Relaxed point defects in NaSn2Cu3O6 (C2/m)

Each is one defect in a periodic cell, named by the atoms that it adds and removes. Nearby atoms may have rearranged, and its site needn't be the most stable one. Unless it was free, the lattice is the bulk crystal's, which may come from another functional.

Na in place of one O atom (Cu15Na6O29Sn10, charge +3), loosely relaxed in r2SCAN:
60
Lattice="-7.4953 0 5.8681 0 9.7084 0 -6.4903 4.8542 -5.7799" pbc="T T T"
O -7.497 6.639 -4.758
O -7.499 12.775 -4.759
O -7.129 9.71 -4.706
Cu -7.452 6.683 -2.932
Cu -4.652 7.818 -2.922
Cu -7.32 9.713 -2.89
Cu -4.661 11.621 -2.92
Cu -7.475 12.711 -2.932
Cu -5.931 4.816 -2.685
Na -2.952 4.859 -2.295
O -7.371 3.08 -1.096
O -1.782 3.069 -1.141
O -4.846 4.856 -1.113
O -7.369 6.625 -1.095
O -1.777 6.647 -1.147
O -4.57 7.895 -1.106
O -10.104 8.053 -1.098
O -7.572 9.709 -1.087
O -2.115 9.711 -1.138
O -10.102 11.363 -1.1
O -4.573 11.526 -1.104
O -10.57 4.855 -0.906
Sn -11.123 6.658 -0.099
Sn -11.12 12.76 -0.102
Sn -2.811 1.599 -0.023
Sn -5.584 3.235 0.014
Sn -5.583 6.474 0.01
Sn -8.32 8.121 -0.012
Sn -2.811 8.111 -0.026
Na -5.547 9.71 0.016
Sn -8.321 11.294 -0.008
Na -8.388 4.854 0.094
Na -11.178 9.71 0.163
Na -2.775 4.852 0.459
O -9.43 3.016 1.083
O -3.821 3.019 1.075
O -6.288 4.854 1.097
O -9.43 6.69 1.082
O -3.819 6.687 1.071
O -12.214 7.86 1.127
O -6.595 7.915 1.083
O -9.064 9.706 1.095
O -3.495 9.708 1.132
O -6.597 11.503 1.087
O -12.216 11.567 1.128
Cu -6.536 1.797 2.909
Cu -9.177 2.675 2.896
Cu -3.74 3.048 2.88
Cu -6.478 4.855 2.925
Cu -3.726 6.657 2.875
Cu -9.174 7.04 2.891
Cu -6.527 7.924 2.906
Cu -9.307 9.709 2.916
Cu -3.852 9.705 2.967
O -6.455 1.773 4.743
O -6.724 4.855 4.749
O -6.451 7.936 4.739
Na -7.551 9.708 5.664
Sn -7.503 3.245 5.808
Sn -7.501 6.466 5.805

Na in place of one O atom (Cu15Na6O29Sn10, charge -1), loosely relaxed in r2SCAN:
60
Lattice="-7.4953 0 5.8681 0 9.7084 0 -6.4903 4.8542 -5.7799" pbc="T T T"
Sn -6.402 8.163 -5.599
O -7.523 12.924 -4.685
O -7.593 6.468 -4.646
O -7.379 9.956 -4.632
Na -6.318 4.854 -3.322
Cu -4.216 7.5 -3.139
Cu -7.714 7.019 -2.888
Cu -4.561 11.527 -2.915
Cu -7.717 12.436 -2.872
Cu -3.724 4.998 -2.795
Cu -10.271 7.859 -2.787
Cu -7.608 9.842 -2.837
O -4.909 4.862 -1.177
O -4.541 7.908 -1.218
O -7.357 6.731 -1.11
O -1.782 6.737 -1.065
O -2.164 9.756 -1.118
O -4.562 11.562 -1.078
O -7.391 12.748 -1.06
O -1.732 3.091 -1.002
O -10.479 4.927 -0.964
O -7.69 9.759 -1.003
O -10.139 11.556 -1.031
O -10.154 7.931 -0.947
Na -8.379 4.869 -0.075
Sn -5.578 6.514 -0.076
Na -11.232 9.744 -0.117
Na -5.588 9.741 -0.102
Sn -2.806 1.657 0.039
Sn -5.599 3.283 0.013
Na -2.809 4.889 0.033
Sn -0.018 6.549 0.007
Sn -2.834 8.151 -0.005
Sn -11.189 12.989 0.048
Sn -8.375 8.115 0.067
Sn -8.396 11.354 0.117
Sn -11.188 6.513 0.368
O -6.586 1.822 1.131
O -3.852 3.098 1.135
O -6.331 4.917 1.051
O -9.129 6.565 1.119
O -3.846 6.688 1.062
O -6.534 7.989 1.051
O -9.174 9.732 1.138
O -3.614 9.735 1.103
O -12.181 11.483 1.125
O -9.403 3.1 1.173
O -12.01 4.696 1.223
Cu -6.617 5.004 2.887
Cu -3.76 6.725 2.907
Cu -6.456 7.877 2.887
Cu -9.516 9.736 2.927
Cu -3.863 0.094 2.96
Cu -6.356 1.839 2.97
Cu -9.35 3.166 3.029
Cu -9.225 6.606 2.964
O -6.85 4.993 4.706
O -6.455 7.933 4.724
O -6.338 1.845 4.789
Na -7.496 9.782 5.455

Na in place of one Sn atom (Cu15Na6O30Sn9, charge -3), loosely relaxed in r2SCAN:
60
Lattice="-7.4953 0 5.8681 0 9.7084 0 -6.4903 4.8542 -5.7799" pbc="T T T"
O -7.494 12.851 -4.709
O -7.64 6.474 -4.623
O -7.297 9.908 -4.619
Cu -4.593 4.824 -2.874
Cu -4.473 7.815 -2.865
Cu -4.636 11.576 -2.868
Cu -7.443 12.764 -2.875
Cu -7.555 6.547 -2.848
Cu -7.49 9.883 -2.845
O -1.992 3.041 -1.141
O -4.863 4.845 -1.053
O -1.801 6.692 -1.083
O -2.125 9.685 -1.095
O -7.385 3.072 -1.031
O -10.37 4.83 -1.01
O -7.353 6.637 -1.025
O -10.115 7.929 -1.029
O -4.574 7.91 -1.036
O -7.656 9.719 -1.015
O -10.17 11.473 -1.018
O -4.644 11.459 -1.033
Sn -2.779 1.631 0.019
Sn -5.596 3.228 0.031
Na -2.711 4.814 0.003
Sn -5.58 6.465 0.024
Sn -2.786 8.106 0.039
Na -5.6 9.699 0.011
Sn -11.192 12.958 0.045
Na -8.38 4.844 0.072
Sn -11.2 6.483 0.066
Na -13.983 8.095 0.087
Sn -8.385 8.079 0.052
Na -11.27 9.666 0.082
Sn -8.405 11.321 0.06
O -9.406 3.057 1.121
O -3.865 3.076 1.111
O -6.325 4.863 1.102
O -9.336 6.603 1.118
O -3.813 6.621 1.099
O -6.595 7.927 1.115
O -9.117 9.697 1.136
O -3.612 9.683 1.092
O -6.629 11.493 1.109
O -11.856 4.828 1.178
O -11.985 7.895 1.226
O -12.18 11.544 1.168
Cu -6.428 1.699 2.933
Cu -3.746 3.043 2.931
Cu -6.489 5.025 2.932
Cu -3.745 6.624 2.931
Cu -3.744 9.699 2.931
Cu -9.505 2.962 2.95
Cu -9.341 6.722 2.953
Cu -6.536 7.908 2.959
Cu -9.392 9.677 2.957
O -6.341 1.619 4.708
O -6.687 5.053 4.705
O -6.484 7.996 4.794
Na -7.493 0.092 5.865
Sn -7.494 6.454 5.867

Na in place of one Sn atom (Cu15Na6O30Sn9, charge -2, atomic moments summing to 1.1 μB), loosely relaxed in r2SCAN:
60
Lattice="-7.4953 0 5.8681 0 9.7084 0 -6.4903 4.8542 -5.7799" pbc="T T T"
O -7.492 12.85 -4.705
O -7.644 6.481 -4.619
O -7.292 9.908 -4.615
Cu -4.584 4.822 -2.876
Cu -4.461 7.798 -2.867
Cu -4.625 11.582 -2.872
Cu -7.437 12.755 -2.875
Cu -7.564 6.577 -2.85
Cu -7.49 9.889 -2.845
O -1.991 3.031 -1.145
O -4.862 4.847 -1.059
O -1.802 6.696 -1.085
O -2.129 9.685 -1.095
O -7.383 3.069 -1.035
O -10.368 4.829 -1.012
O -7.353 6.646 -1.03
O -10.112 7.923 -1.033
O -4.57 7.904 -1.041
O -7.66 9.72 -1.016
O -10.167 11.477 -1.022
O -4.64 11.466 -1.039
Sn -2.783 1.625 0.021
Sn -5.598 3.234 0.03
Na -2.711 4.813 0.006
Sn -5.581 6.462 0.026
Sn -2.784 8.106 0.045
Na -5.6 9.7 0.009
Sn -11.192 12.957 0.039
Na -8.38 4.845 0.076
Sn -11.195 6.477 0.062
Sn -8.385 8.083 0.056
Na -11.272 9.661 0.075
Sn -8.404 11.32 0.059
O -9.41 3.05 1.129
O -3.867 3.067 1.113
O -6.323 4.864 1.104
O -9.34 6.607 1.123
O -3.815 6.624 1.102
O -6.598 7.923 1.12
O -9.119 9.698 1.141
O -3.612 9.683 1.096
O -6.629 11.5 1.112
O -11.851 4.827 1.178
O -11.988 7.882 1.23
O -12.176 11.544 1.169
Cu -6.419 1.72 2.934
Cu -3.747 3.023 2.931
Cu -6.487 5.032 2.931
Cu -3.745 6.628 2.93
Cu -3.745 9.701 2.932
Cu -9.517 2.94 2.954
Cu -9.351 6.729 2.955
Cu -6.543 7.898 2.961
Cu -9.403 9.677 2.958
O -6.335 1.627 4.703
O -6.692 5.056 4.701
O -6.486 7.995 4.792
Na -7.492 0.096 5.864
Na -7.491 3.244 5.865
Sn -7.494 6.455 5.868

Cu in place of one O atom (Cu16Na5O29Sn10, charge +1), loosely relaxed in r2SCAN:
60
Lattice="-7.4953 0 5.8681 0 9.7084 0 -6.4903 4.8542 -5.7799" pbc="T T T"
Sn -6.492 8.132 -5.666
O -7.494 6.613 -4.664
O -7.517 12.784 -4.689
O -7.258 9.752 -4.62
Cu -4.575 7.466 -3.074
Cu -7.394 6.642 -2.85
Cu -4.628 11.418 -2.881
Cu -10.124 11.798 -2.881
Cu -7.448 12.692 -2.854
Cu -4.695 4.808 -2.823
Cu -10.19 7.598 -2.826
Cu -7.467 9.775 -2.797
Na -11.176 9.726 -1.32
O -4.569 7.824 -1.159
O -1.795 6.635 -1.057
O -2.087 9.709 -1.093
O -10.095 11.625 -1.052
O -1.751 3.061 -1.01
O -4.868 4.815 -1.003
O -10.56 4.893 -0.957
O -7.351 6.646 -1.033
O -10.129 7.796 -0.995
O -7.703 9.705 -0.972
O -4.571 11.493 -1.048
O -7.353 12.701 -1.017
Na -8.413 4.824 -0.086
Sn -2.793 1.602 0.03
Sn -5.599 6.456 0.045
Sn -0.034 6.474 0.02
Sn -2.824 8.095 -0.02
Na -5.59 9.686 0.007
Sn -5.612 3.204 0.083
Na -2.816 4.843 0.063
Sn -8.386 8.061 0.081
Sn -8.406 11.311 0.122
Sn -11.184 12.938 0.104
Sn -11.187 6.491 0.282
O -3.829 3.011 1.145
O -6.38 4.84 1.118
O -3.823 6.674 1.102
O -6.605 7.926 1.143
O -9.315 9.667 1.107
O -3.524 9.692 1.126
O -12.15 11.295 1.13
O -9.422 3.051 1.193
O -11.976 4.764 1.237
O -9.298 6.552 1.172
O -6.639 11.475 1.212
Cu -11.583 9.309 1.446
Cu -6.946 4.838 2.876
Cu -9.505 9.693 2.943
Cu -3.819 0.014 2.973
Cu -9.285 3.072 3.024
Cu -9.274 6.59 2.99
Cu -6.506 7.848 2.975
Cu -6.51 1.893 3.054
O -6.924 4.863 4.736
O -6.454 7.868 4.816
O -6.415 1.898 4.903
Na -7.492 9.712 5.813

Cu in place of one O atom (Cu16Na5O29Sn10, charge -1), loosely relaxed in r2SCAN:
60
Lattice="-7.4953 0 5.8681 0 9.7084 0 -6.4903 4.8542 -5.7799" pbc="T T T"
Sn -6.448 8.179 -5.585
O -7.538 6.526 -4.683
O -7.516 12.886 -4.692
O -7.482 9.931 -4.636
Cu -4.199 7.263 -2.992
Cu -4.74 4.698 -2.852
Cu -7.439 6.578 -2.88
Cu -4.598 11.451 -2.887
Cu -10.122 11.669 -2.88
Cu -7.444 12.755 -2.854
Cu -10.2 7.657 -2.8
Cu -7.593 9.882 -2.825
O -4.548 7.834 -1.159
O -7.322 6.651 -1.073
O -1.801 6.732 -1.081
O -2.16 9.721 -1.116
O -1.727 3.055 -1.004
O -4.884 4.799 -1.029
O -10.123 7.8 -0.967
Na -11.272 9.687 -0.991
O -7.668 9.714 -0.995
O -4.566 11.518 -1.049
O -10.084 11.564 -1.049
O -7.345 12.69 -1.011
O -10.52 4.879 -0.929
Na -8.382 4.813 -0.121
Na -2.826 4.862 -0.079
Na -5.577 9.689 -0.06
Sn -2.788 1.62 0.034
Sn -5.583 6.464 0.008
Sn -0.067 6.508 0.022
Sn -2.832 8.125 0.012
Sn -5.602 3.21 0.096
Sn -8.364 8.058 0.056
Sn -8.385 11.292 0.138
Sn -11.174 12.906 0.076
Sn -11.167 6.478 0.426
O -6.365 4.86 1.087
O -9.116 6.508 1.136
O -3.819 6.653 1.091
O -6.548 7.949 1.099
O -9.199 9.661 1.115
O -3.584 9.713 1.135
O -12.174 11.295 1.129
O -9.404 3.034 1.191
O -3.824 3.039 1.153
O -12.035 4.628 1.209
O -6.6 11.47 1.215
Cu -12.016 9.242 1.681
Cu -6.9 4.967 2.843
Cu -6.476 7.833 2.938
Cu -9.678 9.654 2.899
Cu -3.848 0.043 2.993
Cu -9.282 3.052 3.03
Cu -9.147 6.641 2.963
Cu -6.397 1.831 3.066
O -7.028 4.955 4.66
O -6.444 7.861 4.78
O -6.358 1.864 4.904
Na -7.482 9.74 5.72

Cu in place of one O atom (Cu16Na5O29Sn10, charge -3), loosely relaxed in r2SCAN:
60
Lattice="-7.4953 0 5.8681 0 9.7084 0 -6.4903 4.8542 -5.7799" pbc="T T T"
Sn -6.49 8.115 -5.769
Na -6.466 4.859 -5.728
O -7.564 6.65 -4.737
O -7.33 9.724 -4.715
O -7.563 12.778 -4.735
Cu -4.593 7.014 -3.001
Cu -4.607 12.333 -2.995
Cu -7.426 6.637 -2.902
Cu -7.608 9.702 -2.916
Cu -7.427 12.779 -2.9
Cu -10.154 7.809 -2.794
Cu -10.163 11.595 -2.803
Cu -5.764 4.844 -2.664
O -10.459 4.892 -1.159
O -1.777 3.118 -1.089
O -1.788 6.605 -1.086
O -7.32 6.679 -1.059
O -4.549 7.827 -1.137
O -7.682 9.704 -1.087
O -2.014 9.71 -1.115
O -4.547 11.599 -1.131
O -7.307 12.729 -1.061
O -10.154 7.901 -0.962
O -10.145 11.53 -0.974
O -4.85 4.848 -0.854
Na -5.549 9.709 -0.241
Sn -2.807 1.638 -0.068
Na -8.401 4.853 -0.119
Sn -2.812 8.084 -0.065
Na -2.816 4.858 0.007
Sn -0.003 6.466 0.001
Sn -8.349 8.094 0.043
Na -11.186 9.722 0.019
Sn -8.34 11.314 0.046
Sn -5.574 3.225 0.112
Sn -5.576 6.481 0.095
Sn -11.205 6.456 0.196
Sn -11.192 12.981 0.176
O -3.56 9.713 0.987
O -9.162 3.074 1.126
O -6.435 4.857 1.147
O -9.185 6.626 1.13
O -6.534 8.019 1.095
O -12.264 8.124 1.137
O -9.076 9.703 1.131
O -12.274 11.324 1.138
O -6.528 11.389 1.105
O -3.787 3.029 1.161
O -3.789 6.684 1.152
Cu -11.293 4.846 2.119
Cu -3.74 9.739 2.83
Cu -9.294 3.215 2.941
Cu -6.755 4.872 2.929
Cu -9.32 6.516 2.947
Cu -6.576 7.984 2.94
Cu -6.557 1.717 2.953
Cu -9.172 9.7 2.958
O -6.836 4.864 4.738
O -6.521 1.784 4.779
O -6.526 7.93 4.763

Cu in place of one O atom (Cu16Na5O29Sn10, charge -2, atomic moments summing to 0.9 μB), loosely relaxed in r2SCAN:
60
Lattice="-7.4953 0 5.8681 0 9.7084 0 -6.4903 4.8542 -5.7799" pbc="T T T"
Sn -6.486 8.102 -5.771
Na -6.479 4.859 -5.724
O -7.562 6.656 -4.732
O -7.282 9.72 -4.71
O -7.558 12.769 -4.731
Cu -4.631 7.105 -2.982
Cu -4.631 12.282 -2.981
Cu -7.443 6.641 -2.893
Cu -7.597 9.705 -2.914
Cu -7.441 12.779 -2.893
Cu -10.156 7.836 -2.806
Cu -10.156 11.575 -2.809
Cu -5.767 4.846 -2.658
O -10.426 4.866 -1.186
O -1.766 3.116 -1.096
O -1.772 6.604 -1.097
O -7.324 6.676 -1.05
O -4.55 7.811 -1.128
O -7.694 9.707 -1.086
O -2.016 9.712 -1.116
O -4.548 11.613 -1.128
O -7.319 12.736 -1.05
O -10.161 7.903 -0.975
O -10.156 11.518 -0.981
O -4.866 4.855 -0.853
Na -5.555 9.709 -0.243
Sn -2.805 1.639 -0.07
Na -8.382 4.853 -0.099
Sn -2.807 8.08 -0.068
Na -2.806 4.859 0.007
Sn -8.359 8.096 0.042
Sn -8.354 11.316 0.046
Sn -5.579 3.231 0.122
Sn -11.187 6.424 0.116
Sn -5.579 6.48 0.118
Na -11.181 9.713 0.087
Sn -13.98 11.329 0.09
Sn -11.176 13 0.108
O -3.563 9.712 0.966
O -9.227 3.079 1.12
O -9.236 6.625 1.121
O -3.782 6.681 1.149
O -12.241 8.022 1.148
O -6.555 8.013 1.099
O -9.078 9.705 1.133
O -12.24 11.411 1.143
O -6.55 11.401 1.103
O -3.783 3.033 1.151
O -6.43 4.856 1.173
Cu -11.304 4.854 2.11
Cu -3.714 9.719 2.802
Cu -6.569 1.719 2.945
Cu -9.318 3.208 2.936
Cu -9.333 6.516 2.939
Cu -6.581 7.996 2.941
Cu -6.701 4.864 2.964
Cu -9.17 9.704 2.959
O -6.518 1.776 4.77
O -6.782 4.861 4.779
O -6.515 7.943 4.765

Cu in place of one Sn atom (Cu16Na5O30Sn9, charge -3), loosely relaxed in r2SCAN:
60
Lattice="-7.4953 0 5.8681 0 9.7084 0 -6.4903 4.8542 -5.7799" pbc="T T T"
Cu -6.477 8.102 -5.768
Sn -6.488 11.261 -5.779
O -7.568 6.57 -4.656
O -7.486 12.809 -4.714
O -7.243 9.794 -4.642
Cu -4.599 4.832 -2.875
Cu -7.499 6.63 -2.869
Cu -4.517 7.846 -2.864
Cu -7.455 9.799 -2.855
Cu -4.627 11.556 -2.87
Cu -7.426 12.729 -2.882
Cu -10.232 11.497 -2.848
O -1.893 3.05 -1.133
O -1.799 6.671 -1.076
O -2.088 9.686 -1.09
O -7.378 3.068 -1.043
O -4.852 4.847 -1.049
O -10.429 4.851 -1.008
O -7.353 6.642 -1.035
O -10.133 7.933 -1.029
O -4.571 7.924 -1.026
O -7.654 9.713 -1.017
O -10.173 11.481 -1.017
O -4.613 11.464 -1.032
Sn -2.739 1.645 0.008
Sn -5.591 3.222 0.032
Na -2.7 4.806 0.008
Na -8.387 4.854 0.04
Sn -5.58 6.47 0.028
Sn -8.392 8.078 0.05
Sn -2.779 8.108 0.031
Na -5.593 9.706 0.045
Sn -11.242 6.511 0.073
Na -11.277 9.659 0.073
Sn -8.399 11.323 0.054
Sn -11.203 12.953 0.054
O -9.407 3.071 1.111
O -3.844 3.075 1.104
O -6.325 4.857 1.098
O -9.374 6.611 1.117
O -3.805 6.626 1.101
O -6.607 7.92 1.127
O -9.126 9.703 1.128
O -3.559 9.706 1.1
O -6.629 11.498 1.12
O -11.89 4.832 1.169
O -12.098 7.909 1.218
O -12.18 11.519 1.163
Cu -3.749 0.019 2.935
Cu -9.454 2.989 2.949
Cu -3.744 3.036 2.928
Cu -6.522 4.952 2.935
Cu -6.486 1.777 2.956
Cu -9.356 6.7 2.957
Cu -6.551 7.88 2.968
Cu -9.379 9.686 2.955
O -6.422 1.731 4.747
O -6.731 4.954 4.719
O -6.496 7.955 4.801
Na -7.493 0.091 5.865

Cu in place of one Sn atom (Cu16Na5O30Sn9, charge -1), loosely relaxed in r2SCAN:
60
Lattice="-7.4953 0 5.8681 0 9.7084 0 -6.4903 4.8542 -5.7799" pbc="T T T"
O -7.489 6.658 -4.688
O -7.209 9.7 -4.671
O -7.493 12.755 -4.702
Cu -4.634 4.847 -2.878
Cu -7.431 6.713 -2.891
Cu -4.626 7.87 -2.892
Cu -7.413 9.717 -2.874
Cu -4.614 11.545 -2.873
Cu -7.425 12.7 -2.875
Cu -10.223 4.872 -2.846
O -1.79 3.067 -1.097
O -1.79 6.649 -1.082
O -7.359 6.651 -1.052
O -4.571 7.918 -1.05
O -2.072 9.698 -1.087
O -7.362 3.055 -1.041
O -10.483 4.868 -1.022
O -4.862 4.851 -1.05
O -10.156 7.926 -1.027
O -7.653 9.709 -1.034
O -10.167 11.5 -1.02
O -4.562 11.491 -1.041
Sn -2.725 1.651 0.013
Sn -5.583 3.227 0.039
Na -2.73 4.82 0.019
Na -8.406 4.861 0.039
Sn 0 6.395 -0.001
Sn -5.587 6.47 0.031
Sn -8.397 8.084 0.045
Sn -2.777 8.098 0.014
Sn -11.256 6.511 0.071
Na -11.251 9.676 0.064
Na -5.571 9.715 0.052
Sn -8.394 11.324 0.053
Sn -11.199 12.952 0.066
O -9.408 3.065 1.134
O -3.822 3.069 1.108
O -6.324 4.853 1.12
O -9.42 6.64 1.123
O -3.814 6.647 1.102
O -6.618 7.909 1.126
O -9.12 9.705 1.132
O -3.496 9.718 1.108
O -6.624 11.508 1.139
O -11.91 4.844 1.166
O -12.191 7.927 1.181
O -12.192 11.506 1.165
Cu -3.745 3.03 2.931
Cu -3.747 6.686 2.931
Cu -6.562 1.877 2.979
Cu -9.36 3.005 2.975
Cu -6.564 4.856 2.96
Cu -9.359 6.691 2.956
Cu -6.557 7.845 2.961
Cu -9.349 9.702 2.959
O -6.493 1.805 4.776
O -6.773 4.847 4.756
O -6.486 7.898 4.788
Na -7.493 0.05 5.863
Cu -7.494 3.249 5.867

Sn in place of one O atom (Cu15Na5O29Sn11, charge +2), loosely relaxed in r2SCAN:
60
Lattice="-7.4953 0 5.8681 0 9.7084 0 -6.4903 4.8542 -5.7799" pbc="T T T"
Sn -6.531 8.036 -5.729
Na -6.497 14.51 -5.665
O -7.573 6.577 -4.676
O -7.543 12.707 -4.702
O -7.192 9.682 -4.648
Cu -4.891 7.434 -3.241
Cu -7.429 6.64 -2.874
Cu -4.867 11.808 -2.884
Cu -7.434 12.691 -2.874
Cu -4.687 4.778 -2.828
Cu -10.227 7.671 -2.821
Cu -7.438 9.702 -2.839
O -4.584 7.817 -1.247
O -1.796 3.022 -1.051
O -7.376 6.631 -1.061
O -1.801 6.596 -1.086
O -2.037 9.69 -1.096
O -4.624 11.532 -1.062
O -10.103 11.609 -1.095
O -7.349 3.04 -1.043
O -4.872 4.821 -1.012
O -10.557 4.893 -0.999
O -10.183 7.816 -0.99
Na -11.207 9.738 -1.033
O -7.737 9.692 -1.028
Sn -2.829 8.064 -0.056
Sn -2.843 1.584 0.013
Na -8.428 4.835 -0.048
Sn -0.038 6.427 -0.02
Sn -5.611 6.469 0.003
Sn -8.407 8.049 0.037
Na -5.623 9.686 -0.017
Sn -8.387 11.335 0.041
Sn -11.186 12.94 0.042
Sn -5.622 3.237 0.103
Na -2.814 4.819 0.072
Sn -11.248 6.455 0.229
O -3.844 3.005 1.146
O -6.39 4.868 1.112
O -3.848 6.667 1.058
O -6.634 7.933 1.102
O -3.568 9.661 1.069
O -12.179 11.395 1.12
O -9.432 3.018 1.155
O -11.942 4.722 1.235
O -9.364 6.599 1.159
O -9.156 9.7 1.172
O -6.646 11.461 1.16
Sn -11.079 9.66 2.42
Cu -6.847 4.837 2.885
Cu -3.683 6.873 2.86
Cu -6.591 7.94 2.942
Cu -3.849 9.712 2.924
Cu -6.578 1.719 2.999
Cu -9.317 3.001 2.984
Cu -9.27 6.602 2.967
Cu -8.598 9.782 3.089
O -6.915 4.797 4.73
O -6.497 1.768 4.828
O -6.485 7.863 4.779

Sn in place of one O atom (Cu15Na5O29Sn11, charge +4), loosely relaxed in r2SCAN:
60
Lattice="-7.4953 0 5.8681 0 9.7084 0 -6.4903 4.8542 -5.7799" pbc="T T T"
O -7.5 6.694 -4.738
O -7.128 9.713 -4.713
O -7.499 12.729 -4.746
Sn -3.959 4.853 -3.032
Cu -7.504 6.882 -2.92
Cu -4.61 7.762 -2.924
Cu -10.162 7.981 -2.902
Cu -7.411 9.713 -2.906
Cu -10.143 11.433 -2.909
Cu -4.609 11.662 -2.919
Cu -7.508 12.533 -2.929
Cu -6.531 4.846 -2.333
O -7.325 3.088 -1.096
O -1.777 3.093 -1.127
O -4.853 4.86 -1.144
O -7.327 6.627 -1.086
O -1.771 6.628 -1.131
O -4.547 7.871 -1.111
O -10.092 8.03 -1.084
O -7.604 9.709 -1.086
O -2.063 9.714 -1.122
O -10.085 11.387 -1.091
O -4.548 11.551 -1.104
O -10.523 4.856 -0.979
Sn -11.138 6.611 -0.126
Sn -11.128 12.804 -0.132
Sn -2.779 1.608 -0.019
Sn -8.33 8.125 0.019
Sn -2.782 8.108 -0.025
Na -5.543 9.71 -0.048
Sn -8.328 11.296 0.015
Sn -5.559 3.205 0.077
Na -8.393 4.858 0.129
Na -2.73 4.857 0.149
Sn -5.556 6.513 0.077
Na -11.164 9.71 0.169
O -9.431 3.044 1.078
O -3.775 3.07 1.068
O -6.272 4.859 1.081
O -3.772 6.646 1.063
O -9.438 6.67 1.081
O -12.193 7.84 1.125
O -6.595 7.946 1.103
O -9.062 9.712 1.125
O -3.5 9.71 1.095
O -6.598 11.48 1.099
O -12.189 11.587 1.129
Cu -6.553 1.746 2.921
Cu -9.353 3.045 2.919
Cu -6.449 4.857 2.922
Cu -9.367 6.654 2.92
Cu -6.528 7.993 2.921
Cu -9.261 9.717 2.942
Cu -3.819 9.708 2.924
O -6.477 1.752 4.744
O -6.696 4.856 4.745
O -6.468 7.96 4.745
Sn -7.481 3.252 5.807
Sn -7.475 6.461 5.803
Na -7.528 9.71 5.817

Sn in place of one O atom (Cu15Na5O29Sn11, charge -2), loosely relaxed in r2SCAN:
60
Lattice="-7.4953 0 5.8681 0 9.7084 0 -6.4903 4.8542 -5.7799" pbc="T T T"
O -7.452 6.548 -4.732
O -7.487 12.809 -4.688
O -7.244 9.702 -4.647
Cu -6.487 4.787 -3.961
Sn -4.165 4.893 -3.21
Cu -7.402 6.757 -2.869
Cu -4.649 8.166 -2.867
Cu -4.669 11.239 -2.867
Cu -10.146 4.862 -2.841
Cu -10.151 7.748 -2.79
Cu -7.34 9.72 -2.817
Cu -10.167 11.655 -2.785
Cu -7.462 12.583 -2.834
O -10.441 4.865 -1.059
O -2.107 9.691 -1.141
O -7.285 3.013 -1.023
O -1.739 3.086 -1.013
O -1.742 6.624 -1.002
O -7.274 6.698 -1.045
O -10.079 7.864 -0.96
O -4.531 7.925 -1.04
O -7.569 9.726 -0.992
O -4.536 11.48 -1.042
O -10.099 11.552 -0.959
O -4.752 4.851 -0.901
Na -11.152 9.708 -0.151
Na -8.356 4.852 -0.088
Sn -2.757 1.613 -0.007
Sn -2.768 8.088 0.01
Sn -5.537 3.244 0.06
Na -2.76 4.848 0.138
Sn -5.538 6.455 0.061
Sn -13.934 8.107 0.117
Sn -8.3 8.104 0.071
Na -5.513 9.709 0.079
Sn -13.939 11.29 0.125
Sn -8.325 11.328 0.106
Sn -11.106 6.458 0.271
Sn -11.139 12.968 0.262
O -6.349 4.851 1.129
O -6.486 7.951 1.126
O -9.11 9.698 1.12
O -3.445 9.707 1.104
O -6.493 11.469 1.14
O -3.767 3.013 1.157
O -9.167 3.069 1.177
O -9.108 6.651 1.176
O -3.771 6.682 1.16
O -12.197 8.182 1.17
O -12.202 11.233 1.171
Cu -6.373 1.992 2.945
Cu -6.743 4.859 2.916
Cu -6.484 7.679 2.938
Cu -9.568 9.636 2.888
Cu -9.373 3.48 3.008
Cu -9.148 6.54 3.012
O -6.845 4.85 4.74
O -6.361 1.943 4.758
O -6.413 7.764 4.754
Na -7.378 9.724 4.871

Sn in place of one O atom (Cu15Na5O29Sn11, charge +3, atomic moments summing to 0.8 μB), loosely relaxed in r2SCAN:
60
Lattice="-7.4953 0 5.8681 0 9.7084 0 -6.4903 4.8542 -5.7799" pbc="T T T"
O -7.511 6.673 -4.735
O -7.136 9.713 -4.694
O -7.509 12.752 -4.734
Sn -3.766 4.869 -3.023
Cu -7.527 6.805 -2.913
Cu -4.63 7.756 -2.924
Cu -7.412 9.711 -2.891
Cu -10.183 11.541 -2.885
Cu -4.63 11.676 -2.922
Cu -7.534 12.601 -2.916
Cu -6.319 4.837 -2.479
O -7.333 3.065 -1.087
O -1.768 3.098 -1.108
O -10.434 4.858 -1.08
O -4.88 4.86 -1.103
O -7.335 6.645 -1.084
O -1.761 6.625 -1.104
O -10.135 7.934 -1.06
O -4.555 7.868 -1.109
O -7.643 9.709 -1.082
O -2.063 9.714 -1.142
O -10.129 11.479 -1.065
O -4.558 11.556 -1.106
Sn -11.149 12.917 -0.052
Sn -2.784 1.613 -0.04
Na -8.368 4.856 0.036
Sn -11.156 6.5 -0.043
Sn -8.363 8.11 0.013
Sn -2.783 8.105 -0.041
Na -5.564 9.712 -0.044
Sn -8.361 11.308 0.014
Sn -5.579 3.205 0.081
Sn -5.579 6.51 0.079
Na -11.168 9.71 0.064
Na -2.749 4.857 0.212
O -3.51 9.712 1.043
O -3.795 3.043 1.084
O -9.375 3.063 1.096
O -6.295 4.858 1.098
O -9.377 6.65 1.102
O -3.793 6.672 1.079
O -12.189 7.864 1.131
O -6.613 7.951 1.1
O -9.099 9.709 1.102
O -6.614 11.472 1.101
O -12.183 11.561 1.13
Cu -6.574 1.782 2.926
Cu -9.275 3.041 2.928
Cu -3.71 3.012 2.901
Cu -6.53 4.862 2.925
Cu -9.263 6.673 2.934
Cu -6.58 7.938 2.924
Cu -9.278 9.712 2.921
Cu -3.715 9.717 2.874
O -6.487 1.775 4.747
O -6.733 4.859 4.749
O -6.481 7.941 4.745
Sn -7.475 3.25 5.83
Sn -7.47 6.467 5.832
Na -7.527 9.713 5.778
